Relaxed surfaces of Ir4Ge (Cmmm)

Miller indices refer to the conventional cell with roughly a = 3.9 Å, b = 10.3 Å, c = 3.8 Å. A slab's termination, or an adsorbate's site, needn't be the most stable one. Unless it was free, the lattice is the bulk crystal's, which may come from another functional.

A (010) slab with Ge beyond the crystal's formula (Ge3Ir8), relaxed in r2SCAN:
11
Lattice="3.8215 0 0 0 4.0047 0 0 0 24.3217" pbc="T T F"
Ge 0 0 7.112
Ir 0 2.002 8.666
Ir 1.911 0 8.779
Ir 1.911 2.002 10.499
Ir 0 0 10.725
Ge 0 2.002 12.161
Ir 0 0 13.596
Ir 1.911 2.002 13.822
Ir 1.911 0 15.543
Ir 0 2.002 15.656
Ge 0 0 17.209

A (010) slab with Ge2 beyond the crystal's formula (Ge4Ir8), relaxed in r2SCAN:
12
Lattice="3.8215 0 0 0 4.0047 0 0 0 26.024" pbc="T T F"
Ge 1.911 0 7.529
Ir 1.911 2.002 8.913
Ir 0 0 9.033
Ge 0 2.002 10.446
Ir 0 0 11.999
Ir 1.911 2.002 12.153
Ir 1.911 0 13.871
Ir 0 2.002 14.025
Ge 0 0 15.578
Ir 0 2.002 16.991
Ir 1.911 0 17.111
Ge 1.911 2.002 18.495
